Relaxed structures from a DFT study of the reaction Hf-N-H* + SiH2Cl2 → Hf-N-SiH2Cl* + HCl (next cycle's ligand exchange; following N-H* + HfCl4 → N-HfCl3* + HCl and then N-HfCl3* + NH3 → N-HfCl2(NH2)* + HCl and then N-HfCl2(NH2)* + NH3 → N-HfCl(NH2)2* + HCl and then N-HfCl(NH2)2* + NH3 → N-Hf(NH2)3* + HCl; the grafted Hf is bonded to one N and two NH2 of the surface) on β-Si3N4(0001) with 6.0 NH2 and 6.0 NH per nm²

They can include metastable forms and reference structures, such as a clean host or a free molecule. Learned potentials proposed many of the starting structures, and made any amorphous part.

A slab (Cl2H52HfN72Si46), relaxed in r2SCAN+rVV10 with the first 60 atoms held:
173
Lattice="13.1581 0 0 -6.5791 11.3953 0 0 0 25" pbc="T T F"
H 10.907 0.976 6
H 6.859 1.361 6
H 1.971 1.461 6
H 4.328 4.775 6
H 0.28 5.159 6
H 8.55 5.26 6
H -2.251 8.573 6
H 6.859 8.958 6
H 1.971 9.058 6
H 4.546 1.866 6.36
H -0.657 2.727 6.36
H 9.268 3.005 6.359
H -2.033 5.664 6.36
H 5.922 6.525 6.36
H 2.69 6.803 6.359
H 4.546 9.463 6.36
H -0.657 10.323 6.36
H -3.89 10.602 6.359
N 8.772 0 7.197
Si 10.487 0.212 7.197
Si 7.731 1.378 7.197
Si 1.52 2.207 7.197
N -0.203 2.392 7.197
N 4.609 2.426 7.197
N 8.752 2.779 7.197
N 2.193 3.798 7.197
Si 3.908 4.011 7.197
Si 1.152 5.177 7.197
Si 8.099 6.006 7.197
N -1.97 6.225 7.197
N 6.376 6.19 7.197
N 2.173 6.577 7.197
N -4.386 7.597 7.197
Si -2.672 7.809 7.197
Si 7.731 8.975 7.197
Si 1.52 9.804 7.197
N -0.203 9.989 7.197
N 4.609 10.023 7.197
N -4.406 10.375 7.197
N 4.386 0 8.649
N 10.985 1.02 8.649
N 1.97 1.372 8.649
N 6.782 1.406 8.649
Si 5.059 1.591 8.649
Si -1.152 2.42 8.649
Si 9.251 3.586 8.649
N -2.193 3.798 8.649
N 4.406 4.818 8.649
N 0.203 5.205 8.649
N 8.549 5.171 8.649
Si -1.52 5.39 8.649
Si 5.427 6.218 8.649
Si 2.672 7.384 8.649
N 4.386 7.597 8.649
N -2.173 8.617 8.649
N 1.97 8.969 8.649
N 6.782 9.003 8.649
Si 5.059 9.188 8.649
Si -1.152 10.017 8.649
Si -3.908 11.183 8.649
N 8.777 0.005 10.112
Si 10.498 0.205 10.1
Si 7.739 1.388 10.097
Si 1.509 2.213 10.105
N -0.216 2.409 10.097
N 4.615 2.414 10.097
N 8.758 2.796 10.105
N 2.191 3.803 10.126
Si 3.911 4.001 10.104
Si 1.154 5.19 10.105
Si 8.084 6.001 10.103
N -1.957 6.219 10.105
N 6.36 6.176 10.095
N 2.183 6.585 10.095
N 8.772 7.589 10.115
Si -2.671 7.802 10.09
Si 7.733 8.974 10.096
Si 1.512 9.81 10.088
N -0.214 9.991 10.097
N 4.616 10.01 10.094
N -4.407 10.383 10.096
N 11.009 1.017 11.541
N 6.784 1.392 11.549
N -2.207 8.64 11.532
N 6.777 8.949 11.53
N 2.002 8.978 11.523
Si 5.07 9.162 11.542
N 1.965 1.393 11.567
Si 5.064 1.576 11.552
Si -1.16 2.432 11.561
Si 9.236 3.6 11.579
N 4.416 4.786 11.564
N 0.217 5.237 11.568
N 8.532 5.177 11.562
Si -1.502 5.415 11.584
Si 5.42 6.192 11.56
Si 2.673 7.395 11.553
N 4.387 7.577 11.648
Si -1.146 10.018 11.576
Si -3.924 11.197 11.553
N -2.204 11.394 11.634
N -2.2 3.823 11.683
N -0.158 2.462 12.948
N 6.415 6.19 12.949
Si 1.523 9.828 12.941
N 4.602 10.051 12.922
N -4.492 10.36 12.936
Si 10.512 0.228 13.001
Si 7.738 1.31 12.986
Si 1.531 2.239 13.021
N 4.575 2.437 12.954
N 8.712 2.721 12.964
Si 3.91 4.021 13.036
Si 1.157 5.185 13.029
Si 8.11 6.007 13.022
N -1.986 6.322 12.981
N 2.161 6.571 12.964
Si -2.717 7.863 12.969
Si 7.684 8.963 13.005
N -0.166 9.972 12.951
N 2.205 3.82 13.148
N 8.75 7.608 13.14
N 2.236 11.383 13.067
H 9.475 2.649 13.641
H -0.489 3.173 13.602
H 2.915 6.523 13.648
H 4.314 1.798 13.7
H -2.409 5.689 13.662
H 6.043 6.824 13.653
H 4.432 9.45 13.719
H -4.723 11.052 13.668
H -3.017 9.747 14.048
N -2.376 8.979 14.326
N 10.921 1.131 14.401
N 1.854 1.301 14.445
N 0.17 5.087 14.444
N 8.708 5.212 14.431
N 6.733 8.911 14.445
N 6.828 1.077 14.485
H 11.89 1.409 14.463
N 4.336 4.905 14.453
H 6.014 1.679 14.569
H 8.414 4.26 14.595
H 5.318 5.049 14.64
N 1.737 9.199 14.554
H -0.401 5.894 14.652
H 1.587 8.206 14.693
H 6.188 9.719 14.71
H 2.786 1.133 14.819
Hf -0.521 10.092 15.04
H 2.506 9.528 15.136
H 7.443 1.374 15.243
H 1.214 1.476 15.209
H -2.8 8.602 15.171
H 10.62 0.7 15.27
H 3.856 4.599 15.289
H 0.679 4.798 15.269
H 8.655 5.752 15.284
H 7.211 8.537 15.253
N -2.053 11.393 15.707
H -1.231 7.55 16.036
N -0.606 8.33 16.187
H -2.873 10.997 16.156
H 4.807 0.788 16.283
H 8.92 1.415 16.398
H 0.037 8.037 16.912
Cl 3.581 10.474 17.019
N 0.667 10.65 17.061
H 1.137 9.774 17.271
Si 8.365 0.582 17.48
H -0.161 10.711 17.651
Cl 6.671 2.004 17.786
H 8.858 0.689 18.859

A slab (Cl2H52HfN72Si46), relaxed in r2SCAN+rVV10 with the first 60 atoms held:
173
Lattice="13.1581 0 0 -6.5791 11.3953 0 0 0 25" pbc="T T F"
H 10.907 0.976 6
H 6.859 1.361 6
H 1.971 1.461 6
H 4.328 4.775 6
H 0.28 5.159 6
H 8.55 5.26 6
H -2.251 8.573 6
H 6.859 8.958 6
H 1.971 9.058 6
H 4.546 1.866 6.36
H -0.657 2.727 6.36
H 9.268 3.005 6.359
H -2.033 5.664 6.36
H 5.922 6.525 6.36
H 2.69 6.803 6.359
H 4.546 9.463 6.36
H -0.657 10.323 6.36
H -3.89 10.602 6.359
N 8.772 0 7.197
Si 10.487 0.212 7.197
Si 7.731 1.378 7.197
Si 1.52 2.207 7.197
N -0.203 2.392 7.197
N 4.609 2.426 7.197
N 8.752 2.779 7.197
N 2.193 3.798 7.197
Si 3.908 4.011 7.197
Si 1.152 5.177 7.197
Si 8.099 6.006 7.197
N -1.97 6.225 7.197
N 6.376 6.19 7.197
N 2.173 6.577 7.197
N -4.386 7.597 7.197
Si -2.672 7.809 7.197
Si 7.731 8.975 7.197
Si 1.52 9.804 7.197
N -0.203 9.989 7.197
N 4.609 10.023 7.197
N -4.406 10.375 7.197
N 4.386 0 8.649
N 10.985 1.02 8.649
N 1.97 1.372 8.649
N 6.782 1.406 8.649
Si 5.059 1.591 8.649
Si -1.152 2.42 8.649
Si 9.251 3.586 8.649
N -2.193 3.798 8.649
N 4.406 4.818 8.649
N 0.203 5.205 8.649
N 8.549 5.171 8.649
Si -1.52 5.39 8.649
Si 5.427 6.218 8.649
Si 2.672 7.384 8.649
N 4.386 7.597 8.649
N -2.173 8.617 8.649
N 1.97 8.969 8.649
N 6.782 9.003 8.649
Si 5.059 9.188 8.649
Si -1.152 10.017 8.649
Si -3.908 11.183 8.649
N 8.777 0.001 10.123
Si 10.497 0.202 10.105
Si 7.741 1.388 10.092
Si 1.505 2.21 10.106
N -0.224 2.396 10.103
N 4.616 2.42 10.092
N 8.761 2.793 10.101
N 2.191 3.8 10.124
Si 3.91 4.004 10.103
Si 1.155 5.186 10.101
Si 8.088 6.003 10.104
N -1.959 6.217 10.103
N 6.362 6.181 10.096
N 2.186 6.582 10.093
N -4.38 7.592 10.115
Si -2.664 7.804 10.097
Si 7.735 8.972 10.097
Si 1.509 9.807 10.09
N -0.213 10.001 10.094
N 4.616 10.007 10.1
N -4.406 10.382 10.095
N 6.786 1.4 11.539
Si 5.065 1.585 11.542
N -2.178 8.641 11.536
N 1.98 8.963 11.531
N 6.787 8.952 11.539
Si 5.08 9.16 11.548
N 4.368 0.015 11.615
N 10.989 1.006 11.561
N 1.955 1.387 11.568
Si -1.17 2.419 11.57
Si 9.235 3.601 11.572
N 4.419 4.788 11.562
N 0.213 5.224 11.554
N 8.535 5.176 11.56
Si -1.505 5.406 11.576
Si 5.429 6.192 11.565
Si 2.675 7.384 11.554
Si -1.152 10.042 11.569
Si -3.926 11.198 11.552
N -2.203 3.814 11.678
N 4.389 7.576 11.655
N 4.577 2.442 12.948
N 8.717 2.708 12.95
Si 1.491 9.806 12.947
N 4.604 10.047 12.932
N -0.176 10.076 12.946
N -4.462 10.355 12.94
Si 10.495 0.211 13.023
Si 7.733 1.309 12.974
Si 1.513 2.225 13.021
N -0.178 2.434 12.962
Si 3.9 4.019 13.028
Si 1.146 5.159 13.016
Si 8.134 6.015 13.027
N 6.433 6.195 12.951
N -1.979 6.31 12.97
N 2.163 6.54 12.953
Si -2.677 7.867 12.986
Si 7.716 8.957 13.009
N 2.201 3.802 13.136
N -4.374 7.611 13.119
N 2.213 11.357 13.129
H 9.469 2.667 13.638
H -0.492 3.156 13.615
H -2.433 5.687 13.643
H 2.921 6.48 13.635
H 4.291 1.793 13.676
H 6.067 6.827 13.659
H 4.527 9.449 13.745
H -4.703 11.034 13.678
H -2.899 9.719 14.098
N 6.749 1.2 14.44
N 4.32 4.907 14.442
N 0.143 5.03 14.403
N 8.741 5.242 14.435
H 1.407 7.996 14.442
N -2.273 8.933 14.361
N 10.865 1.088 14.452
N 1.837 1.297 14.45
H 6.051 1.937 14.477
H -0.538 5.763 14.532
N 6.78 8.908 14.462
N 1.547 9.003 14.519
H 11.815 1.363 14.643
H 5.289 5.097 14.645
H 8.439 4.307 14.66
H 6.313 9.762 14.734
H 2.781 1.115 14.786
Hf -0.498 10.332 15.032
H 2.332 9.167 15.137
H 7.381 1.278 15.237
H 1.259 1.571 15.235
H -2.76 8.535 15.177
H 7.323 8.557 15.246
H 10.355 0.82 15.283
H 3.792 4.693 15.277
H 0.65 4.906 15.272
H 8.826 5.826 15.26
N 4.435 0.077 15.678
H -1.602 6.395 15.962
H -2.977 11.029 16.056
H 4.579 0.928 16.214
N 0.97 10.95 16.472
H 1.633 10.316 16.902
Cl -3.71 7.766 17.014
N -0.987 8.914 16.961
H 7.301 0.224 17.197
Si -1.327 7.185 17.168
Cl 0.83 6.681 17.252
H -1.763 9.46 17.328
H -0.158 9.173 17.488
H -1.639 6.664 18.505

A slab (Cl2H52HfN72Si46), relaxed in r2SCAN+rVV10 with the first 60 atoms held:
173
Lattice="13.1581 0 0 -6.5791 11.3953 0 0 0 25" pbc="T T F"
H 10.907 0.976 6
H 6.859 1.361 6
H 1.971 1.461 6
H 4.328 4.775 6
H 0.28 5.159 6
H 8.55 5.26 6
H -2.251 8.573 6
H 6.859 8.958 6
H 1.971 9.058 6
H 4.546 1.866 6.36
H -0.657 2.727 6.36
H 9.268 3.005 6.359
H -2.033 5.664 6.36
H 5.922 6.525 6.36
H 2.69 6.803 6.359
H 4.546 9.463 6.36
H -0.657 10.323 6.36
H -3.89 10.602 6.359
N 8.772 0 7.197
Si 10.487 0.212 7.197
Si 7.731 1.378 7.197
Si 1.52 2.207 7.197
N -0.203 2.392 7.197
N 4.609 2.426 7.197
N 8.752 2.779 7.197
N 2.193 3.798 7.197
Si 3.908 4.011 7.197
Si 1.152 5.177 7.197
Si 8.099 6.006 7.197
N -1.97 6.225 7.197
N 6.376 6.19 7.197
N 2.173 6.577 7.197
N -4.386 7.597 7.197
Si -2.672 7.809 7.197
Si 7.731 8.975 7.197
Si 1.52 9.804 7.197
N -0.203 9.989 7.197
N 4.609 10.023 7.197
N -4.406 10.375 7.197
N 4.386 0 8.649
N 10.985 1.02 8.649
N 1.97 1.372 8.649
N 6.782 1.406 8.649
Si 5.059 1.591 8.649
Si -1.152 2.42 8.649
Si 9.251 3.586 8.649
N -2.193 3.798 8.649
N 4.406 4.818 8.649
N 0.203 5.205 8.649
N 8.549 5.171 8.649
Si -1.52 5.39 8.649
Si 5.427 6.218 8.649
Si 2.672 7.384 8.649
N 4.386 7.597 8.649
N -2.173 8.617 8.649
N 1.97 8.969 8.649
N 6.782 9.003 8.649
Si 5.059 9.188 8.649
Si -1.152 10.017 8.649
Si -3.908 11.183 8.649
N 8.776 0.006 10.119
Si 10.497 0.206 10.1
Si 7.739 1.39 10.097
Si 1.509 2.213 10.106
N -0.219 2.404 10.1
N 4.618 2.415 10.099
N 8.757 2.795 10.106
N 2.192 3.803 10.124
Si 3.912 4.002 10.104
Si 1.153 5.189 10.105
Si 8.085 6.003 10.104
N -1.959 6.216 10.102
N 6.36 6.176 10.096
N 2.182 6.585 10.095
N 8.774 7.59 10.104
Si -2.67 7.801 10.09
Si 7.735 8.972 10.095
Si 1.512 9.81 10.085
N -0.212 9.997 10.096
N 4.611 10.011 10.095
N -4.406 10.384 10.095
N 10.997 1.02 11.549
N -2.197 8.637 11.525
N 6.777 8.946 11.527
N 2.004 8.978 11.521
Si 5.075 9.157 11.536
N 4.377 0.001 11.638
N 1.969 1.395 11.568
N 6.787 1.39 11.554
Si 5.065 1.578 11.554
Si -1.162 2.432 11.566
Si 9.232 3.607 11.578
N 4.417 4.786 11.565
N 0.214 5.232 11.562
N 8.527 5.177 11.562
Si -1.506 5.414 11.582
Si 5.426 6.191 11.564
Si 2.675 7.391 11.553
N 4.388 7.574 11.646
Si -1.149 10.016 11.573
Si -3.925 11.197 11.553
N -2.204 3.819 11.683
Si 1.521 9.83 12.931
N 4.605 10.048 12.917
N -4.497 10.365 12.93
Si 10.515 0.216 13.002
Si 7.74 1.316 12.986
Si 1.527 2.234 13.022
N 4.589 2.443 12.964
N -0.166 2.45 12.958
N 8.704 2.729 12.969
Si 3.905 4.023 13.035
Si 1.146 5.18 13.029
Si 8.118 6.017 13.028
N 6.418 6.188 12.955
N -1.989 6.318 12.971
N 2.159 6.568 12.965
Si -2.709 7.862 12.97
Si 7.692 8.959 13.003
N -0.162 9.977 12.952
N 2.202 3.817 13.144
N 8.757 7.612 13.085
N 2.236 11.383 13.096
H -0.476 3.186 13.599
H 2.929 6.491 13.631
H 4.278 1.8 13.686
H 9.455 2.7 13.658
H -2.419 5.697 13.661
H 6.051 6.82 13.664
H -4.736 11.038 13.671
H 4.694 9.491 13.756
H -3.003 9.733 14.027
N -2.373 8.96 14.316
N 10.925 1.089 14.431
N 4.316 4.917 14.449
N 0.142 5.065 14.416
N 6.822 1.087 14.498
N 1.858 1.303 14.45
H 11.885 1.39 14.528
N 8.728 5.277 14.452
N 6.758 8.929 14.458
N 1.725 9.152 14.543
H 6.034 1.726 14.57
H -0.515 5.817 14.57
H 1.595 8.142 14.569
H 8.413 4.356 14.712
H 5.285 5.102 14.655
H 6.394 9.832 14.74
H 2.788 1.038 14.77
H 2.593 9.377 15.012
Hf -0.588 10.049 15.025
H 7.465 1.342 15.245
H -2.874 8.588 15.161
H 7.335 8.579 15.23
H 10.56 0.729 15.301
H 1.315 1.596 15.253
H 3.792 4.678 15.28
H 0.616 4.856 15.286
H 8.802 5.899 15.254
N -2.127 11.3 15.721
H -2.931 10.815 16.123
H 4.617 0.721 16.3
H -1.998 6.107 16.32
N -0.459 8.331 16.26
H 0.525 8.214 16.496
Cl -4.005 8.172 16.775
Si -1.226 7.07 17.13
N 0.504 10.838 17.051
H 1.463 10.544 17.212
H 7.017 0.418 17.321
Cl 0.451 5.857 17.73
H -0.068 10.305 17.702
H -1.791 7.374 18.454

A slab (Cl2H52HfN72Si46), relaxed in r2SCAN+rVV10 with the first 60 atoms held:
173
Lattice="13.1581 0 0 -6.5791 11.3953 0 0 0 25" pbc="T T F"
H 10.907 0.976 6
H 6.859 1.361 6
H 1.971 1.461 6
H 4.328 4.775 6
H 0.28 5.159 6
H 8.55 5.26 6
H -2.251 8.573 6
H 6.859 8.958 6
H 1.971 9.058 6
H 4.546 1.866 6.36
H -0.657 2.727 6.36
H 9.268 3.005 6.359
H -2.033 5.664 6.36
H 5.922 6.525 6.36
H 2.69 6.803 6.359
H 4.546 9.463 6.36
H -0.657 10.323 6.36
H -3.89 10.602 6.359
N 8.772 0 7.197
Si 10.487 0.212 7.197
Si 7.731 1.378 7.197
Si 1.52 2.207 7.197
N -0.203 2.392 7.197
N 4.609 2.426 7.197
N 8.752 2.779 7.197
N 2.193 3.798 7.197
Si 3.908 4.011 7.197
Si 1.152 5.177 7.197
Si 8.099 6.006 7.197
N -1.97 6.225 7.197
N 6.376 6.19 7.197
N 2.173 6.577 7.197
N -4.386 7.597 7.197
Si -2.672 7.809 7.197
Si 7.731 8.975 7.197
Si 1.52 9.804 7.197
N -0.203 9.989 7.197
N 4.609 10.023 7.197
N -4.406 10.375 7.197
N 4.386 0 8.649
N 10.985 1.02 8.649
N 1.97 1.372 8.649
N 6.782 1.406 8.649
Si 5.059 1.591 8.649
Si -1.152 2.42 8.649
Si 9.251 3.586 8.649
N -2.193 3.798 8.649
N 4.406 4.818 8.649
N 0.203 5.205 8.649
N 8.549 5.171 8.649
Si -1.52 5.39 8.649
Si 5.427 6.218 8.649
Si 2.672 7.384 8.649
N 4.386 7.597 8.649
N -2.173 8.617 8.649
N 1.97 8.969 8.649
N 6.782 9.003 8.649
Si 5.059 9.188 8.649
Si -1.152 10.017 8.649
Si -3.908 11.183 8.649
N 8.776 0.005 10.117
Si 10.496 0.206 10.102
Si 7.739 1.389 10.098
Si 1.509 2.212 10.106
N -0.219 2.403 10.101
N 4.616 2.414 10.098
N 8.759 2.795 10.103
N 2.189 3.803 10.124
Si 3.91 4.001 10.104
Si 1.152 5.189 10.106
Si 8.086 6.004 10.101
N -1.961 6.218 10.103
N 6.36 6.179 10.096
N 2.182 6.584 10.095
N -4.384 7.592 10.108
Si -2.669 7.804 10.09
Si 7.734 8.974 10.094
Si 1.512 9.81 10.084
N -0.212 9.994 10.097
N 4.614 10.011 10.095
N -4.404 10.382 10.096
N 10.995 1.019 11.55
N -2.194 8.639 11.527
N 6.775 8.946 11.526
N 2.009 8.976 11.516
Si 5.071 9.163 11.54
N 4.381 0 11.643
N 1.975 1.392 11.565
N 6.788 1.395 11.551
Si 5.068 1.579 11.554
Si -1.161 2.427 11.568
Si 9.234 3.604 11.574
N 4.412 4.79 11.562
N 0.209 5.237 11.566
N 8.532 5.179 11.558
Si -1.51 5.413 11.58
Si 5.423 6.191 11.563
Si 2.673 7.388 11.555
Si -1.139 10.02 11.581
Si -3.919 11.196 11.554
N -2.201 3.819 11.685
N 4.387 7.577 11.657
Si 1.536 9.83 12.93
N 4.611 10.064 12.92
N -4.5 10.364 12.931
Si 10.504 0.23 13.011
Si 7.728 1.33 12.999
Si 1.535 2.227 13.022
N -0.16 2.428 12.954
N 4.59 2.449 12.956
N 8.705 2.735 12.961
Si 3.907 4.022 13.033
Si 1.143 5.164 13.029
Si 8.113 6.011 13.022
N 6.416 6.179 12.955
N -2.005 6.313 12.981
N 2.161 6.553 12.968
Si -2.717 7.871 12.967
Si 7.689 8.959 12.998
N -0.146 9.973 12.954
N 2.205 3.813 13.138
N 8.751 7.609 13.102
N 2.225 11.392 13.105
H 9.457 2.699 13.649
H -0.472 3.139 13.619
H -2.528 5.692 13.608
H 2.948 6.451 13.613
H 4.34 1.813 13.706
H 6.046 6.807 13.665
H 4.534 9.465 13.732
H -4.733 11.043 13.672
H -3.01 9.733 14.052
N -2.369 8.964 14.316
N 10.894 1.104 14.438
N 4.307 4.918 14.449
N 0.133 5.022 14.41
N 8.739 5.253 14.433
N 6.78 1.123 14.463
N 1.87 1.299 14.451
H -0.718 5.56 14.454
H 1.792 8.078 14.462
N 6.752 8.91 14.453
N 1.787 9.095 14.495
H 11.849 1.367 14.618
H 6.072 1.83 14.622
H 8.44 4.322 14.675
H 5.276 5.088 14.671
H 6.301 9.771 14.731
H 2.81 1.076 14.777
H 2.572 9.421 15.044
Hf -0.549 10.134 15.038
H 1.323 1.601 15.248
H -0.363 7.381 15.165
H 7.287 8.544 15.234
H -2.804 8.558 15.16
H 10.388 0.873 15.281
H 7.371 1.069 15.294
H 3.77 4.686 15.274
H 0.56 4.926 15.324
H 8.845 5.844 15.251
N -2.135 11.301 15.749
N -0.435 7.981 15.992
H -2.964 10.837 16.108
H 0.527 8.046 16.322
H 4.658 0.654 16.402
N 0.632 10.661 16.704
H -1.718 5.655 16.778
Cl -3.391 7.738 16.993
H 1.535 10.291 16.97
Si -1.175 6.932 17.268
H 0.185 10.965 17.562
Cl 0.827 5.928 17.679
H -1.212 7.515 18.61

A slab (ClH51HfN72Si46), relaxed in r2SCAN+rVV10 with the first 60 atoms held:
171
Lattice="13.1581 0 0 -6.5791 11.3953 0 0 0 25" pbc="T T F"
H 10.907 0.976 6
H 6.859 1.361 6
H 1.971 1.461 6
H 4.328 4.775 6
H 0.28 5.159 6
H 8.55 5.26 6
H -2.251 8.573 6
H 6.859 8.958 6
H 1.971 9.058 6
H 4.546 1.866 6.36
H -0.657 2.727 6.36
H 9.268 3.005 6.359
H -2.033 5.664 6.36
H 5.922 6.525 6.36
H 2.69 6.803 6.359
H 4.546 9.463 6.36
H -0.657 10.323 6.36
H -3.89 10.602 6.359
N 8.772 0 7.197
Si 10.487 0.212 7.197
Si 7.731 1.378 7.197
Si 1.52 2.207 7.197
N -0.203 2.392 7.197
N 4.609 2.426 7.197
N 8.752 2.779 7.197
N 2.193 3.798 7.197
Si 3.908 4.011 7.197
Si 1.152 5.177 7.197
Si 8.099 6.006 7.197
N -1.97 6.225 7.197
N 6.376 6.19 7.197
N 2.173 6.577 7.197
N -4.386 7.597 7.197
Si -2.672 7.809 7.197
Si 7.731 8.975 7.197
Si 1.52 9.804 7.197
N -0.203 9.989 7.197
N 4.609 10.023 7.197
N -4.406 10.375 7.197
N 4.386 0 8.649
N 10.985 1.02 8.649
N 1.97 1.372 8.649
N 6.782 1.406 8.649
Si 5.059 1.591 8.649
Si -1.152 2.42 8.649
Si 9.251 3.586 8.649
N -2.193 3.798 8.649
N 4.406 4.818 8.649
N 0.203 5.205 8.649
N 8.549 5.171 8.649
Si -1.52 5.39 8.649
Si 5.427 6.218 8.649
Si 2.672 7.384 8.649
N 4.386 7.597 8.649
N -2.173 8.617 8.649
N 1.97 8.969 8.649
N 6.782 9.003 8.649
Si 5.059 9.188 8.649
Si -1.152 10.017 8.649
Si -3.908 11.183 8.649
N 8.777 0.007 10.115
Si 10.497 0.206 10.1
Si 7.738 1.389 10.099
Si 1.51 2.211 10.107
N -0.217 2.404 10.099
N 4.618 2.414 10.1
N 8.758 2.795 10.103
N 2.191 3.8 10.125
Si 3.911 4 10.105
Si 1.153 5.188 10.107
Si 8.083 6.003 10.1
N -1.96 6.218 10.102
N 6.359 6.178 10.096
N 2.183 6.583 10.093
N 8.773 7.59 10.114
Si -2.67 7.803 10.092
Si 7.736 8.975 10.093
Si 1.511 9.811 10.083
N -0.215 9.994 10.098
N 4.616 10.012 10.093
N -4.403 10.383 10.098
N 11.008 1.017 11.547
N -2.206 8.641 11.536
N 6.777 8.948 11.525
N 2.01 8.98 11.511
Si 5.072 9.16 11.535
N 4.379 0.003 11.639
N 1.966 1.389 11.57
N 6.789 1.396 11.558
Si 5.067 1.582 11.559
Si -1.156 2.432 11.566
Si 9.238 3.603 11.57
N 4.413 4.785 11.564
N 0.213 5.234 11.566
N 8.528 5.175 11.558
Si -1.503 5.412 11.577
Si 5.416 6.189 11.56
Si 2.671 7.391 11.552
N 4.386 7.578 11.65
Si -1.144 10.019 11.583
Si -3.919 11.195 11.559
N -2.201 3.82 11.677
Si 1.525 9.828 12.925
N 4.612 10.054 12.919
N -4.488 10.355 12.941
Si 10.512 0.222 12.999
Si 7.745 1.32 12.992
Si 1.53 2.234 13.025
N 4.595 2.45 12.965
N -0.164 2.452 12.959
N 8.721 2.727 12.961
Si 3.903 4.025 13.043
Si 1.146 5.181 13.038
Si 8.105 6.008 13.015
N 6.411 6.185 12.95
N -2.008 6.31 12.968
N 2.158 6.563 12.955
Si -2.719 7.858 12.971
Si 7.687 8.96 12.996
N -0.157 9.975 12.953
N 2.2 3.816 13.143
N 8.745 7.605 13.129
N 2.238 11.386 13.082
H 9.49 2.668 13.63
H -0.472 3.178 13.611
H -2.453 5.677 13.636
H 2.904 6.528 13.649
H 4.327 1.81 13.708
H 6.037 6.812 13.657
H 4.444 9.435 13.702
H -4.738 11.037 13.673
H -3.051 9.664 14.188
N 10.908 1.107 14.424
N 0.141 5.082 14.429
N 8.709 5.214 14.423
N -2.363 8.914 14.36
N 6.732 8.917 14.44
N 6.853 1.112 14.511
N 1.862 1.297 14.45
N 4.309 4.914 14.455
H -0.541 5.824 14.499
N 1.781 9.165 14.507
H 11.868 1.39 14.556
H 6.08 1.761 14.619
H 8.419 4.262 14.587
H 1.615 8.174 14.646
H 2.809 1.056 14.748
H 5.273 5.087 14.689
H 6.234 9.761 14.686
H 2.569 9.448 15.07
Hf -0.521 10.089 15.057
H -2.655 8.453 15.219
H 7.24 8.573 15.244
H 10.486 0.793 15.286
H 7.495 1.29 15.28
H 1.362 1.649 15.258
H 3.738 4.759 15.275
H 0.634 5.03 15.318
H 8.697 5.755 15.275
N -2.093 11.385 15.674
H -0.802 7.444 16.096
H 4.728 0.811 16.22
N -0.481 8.39 16.246
H -2.886 10.972 16.159
N 0.646 10.478 16.982
H 1.558 10.917 17.029
H 2.235 8.594 17.133
Si 0.771 8.553 17.421
Cl 1.033 6.215 17.589
H 0.065 10.964 17.658
H 0.444 8.679 18.86
